Relaxed crystal structures

Sc2Rh3Au3 (Pmmm), relaxed in r2SCAN:
{"group": "Pmmm", "cell": {"a": 4.043, "b": 4.091, "c": 7.784}, "sites": [["Sc", "2q", 0, 0, 0.2365], ["Rh", "1b", 0.5, 0, 0], ["Rh", "1d", 0.5, 0, 0.5], ["Rh", "1e", 0, 0.5, 0], ["Au", "1g", 0, 0.5, 0.5], ["Au", "2t", 0.5, 0.5, 0.2452]]}

Sc2Rh3Au3 (P4mm), relaxed in r2SCAN:
{"group": "P4mm", "cell": {"a": 4.034, "c": 7.965}, "sites": [["Sc", "1a", 0, 0, 0], ["Rh", "1b", 0.5, 0.5, -0.0166], ["Rh", "2c", 0.5, 0, 0.2228], ["Sc", "1a", 0, 0, 0.4463], ["Au", "1b", 0.5, 0.5, 0.4679], ["Au", "2c", 0.5, 0, 0.7308]]}

Sc2Au3Ga5 (Cmc21), relaxed in r2SCAN:
{"group": "Cmc2_1", "cell": {"a": 4.216, "b": 24.505, "c": 6.914}, "sites": [["Sc", "4a", 0, 0.0184, 0], ["Sc", "4a", 0, 0.3257, 0.0162], ["Au", "4a", 0, 0.1066, 0.7406], ["Au", "4a", 0, 0.2774, 0.5317], ["Au", "4a", 0, 0.4498, 0.779], ["Ga", "4a", 0, 0.1038, 0.359], ["Ga", "4a", 0, 0.2059, 0.2419], ["Ga", "4a", 0, 0.2075, 0.819], ["Ga", "4a", 0, 0.3836, 0.4837], ["Ga", "4a", 0, 0.4509, 0.1619]]}

Sc3Au4Al7 (C2/m), relaxed in r2SCAN:
{"group": "C2/m", "cell": {"a": 15.569, "b": 4.17, "c": 9.54, "beta": 126.67}, "sites": [["Sc", "2a", 0, 0, 0], ["Sc", "4i", 0.3099, 0, 0.3104], ["Au", "4i", 0.1225, 0, 0.8435], ["Au", "4i", 0.3457, 0, 0.7327], ["Al", "2c", 0, 0, 0.5], ["Al", "4i", 0.1556, 0, 0.4282], ["Al", "4i", 0.3224, 0, 0.9694], ["Al", "4i", 0.4944, 0, 0.6955]]}

ScMg2Au3 (P-3m1), relaxed in r2SCAN:
{"group": "P-3m1", "cell": {"a": 4.687, "c": 11.436}, "sites": [["Sc", "2d", "1/3", "2/3", 0.1652], ["Mg", "1a", 0, 0, 0], ["Mg", "1b", 0, 0, 0.5], ["Mg", "2d", "1/3", "2/3", 0.6622], ["Au", "2c", 0, 0, 0.2504], ["Au", "2d", "1/3", "2/3", 0.4146], ["Au", "2d", "1/3", "2/3", 0.9129]]}

ScAu4In (C2/m), relaxed in r2SCAN:
{"group": "C2/m", "cell": {"a": 9.283, "b": 3.714, "c": 6.963, "beta": 110.75}, "sites": [["Sc", "2a", 0, 0, 0], ["Au", "4i", 0.3351, 0, 0.6769], ["Au", "4i", 0.3354, 0, 0.1576], ["In", "2c", 0, 0, 0.5]]}

Sc3Au4Ga7 (C2/m), relaxed in r2SCAN:
{"group": "C2/m", "cell": {"a": 15.718, "b": 4.167, "c": 9.626, "beta": 127.76}, "sites": [["Sc", "2a", 0, 0, 0], ["Sc", "4i", 0.3096, 0, 0.3113], ["Au", "4i", 0.1345, 0, 0.8591], ["Au", "4i", 0.3522, 0, 0.7267], ["Ga", "2c", 0, 0, 0.5], ["Ga", "4i", 0.152, 0, 0.436], ["Ga", "4i", 0.3299, 0, 0.959], ["Ga", "4i", 0.5027, 0, 0.6978]]}

Sc3Au4Ga7 (C2/m), relaxed in PBEsol:
{"group": "C2/m", "cell": {"a": 15.609, "b": 4.162, "c": 9.562, "beta": 127.91}, "sites": [["Sc", "2a", 0, 0, 0], ["Sc", "4i", 0.3076, 0, 0.3091], ["Au", "4i", 0.1351, 0, 0.8586], ["Au", "4i", 0.3527, 0, 0.7262], ["Ga", "2c", 0, 0, 0.5], ["Ga", "4i", 0.1517, 0, 0.4359], ["Ga", "4i", 0.3315, 0, 0.9606], ["Ga", "4i", 0.5027, 0, 0.6947]]}

Sc2Au3Ga5 (Ibam), relaxed in r2SCAN:
{"group": "Ibam", "cell": {"a": 11.443, "b": 11.213, "c": 5.698}, "sites": [["Sc", "8j", 0.2346, 0.3789, 0], ["Au", "8j", 0.1468, 0.1242, 0], ["Au", "4b", 0.5, 0, 0.25], ["Ga", "4a", 0, 0, 0.25], ["Ga", "8g", 0, 0.2473, 0.25], ["Ga", "8j", 0.3589, 0.129, 0]]}

ScAu4In (F-43m), relaxed in r2SCAN:
{"group": "F-43m", "cell": {"a": 7.758}, "sites": [["Sc", "4a", 0, 0, 0], ["In", "4c", 0.25, 0.25, 0.25], ["Au", "16e", 0.6252, 0.6252, 0.6252]]}

LaAu4In (F-43m), relaxed in r2SCAN:
{"group": "F-43m", "cell": {"a": 7.988}, "sites": [["La", "4a", 0, 0, 0], ["In", "4c", 0.25, 0.25, 0.25], ["Au", "16e", 0.6245, 0.6245, 0.6245]]}

ScAu4In (I-4), relaxed in r2SCAN:
{"group": "I-4", "cell": {"a": 5.525, "c": 7.571}, "sites": [["Sc", "2a", 0, 0, 0], ["Au", "8g", 0.0897, 0.2506, 0.6254], ["In", "2c", 0, 0.5, 0.25]]}
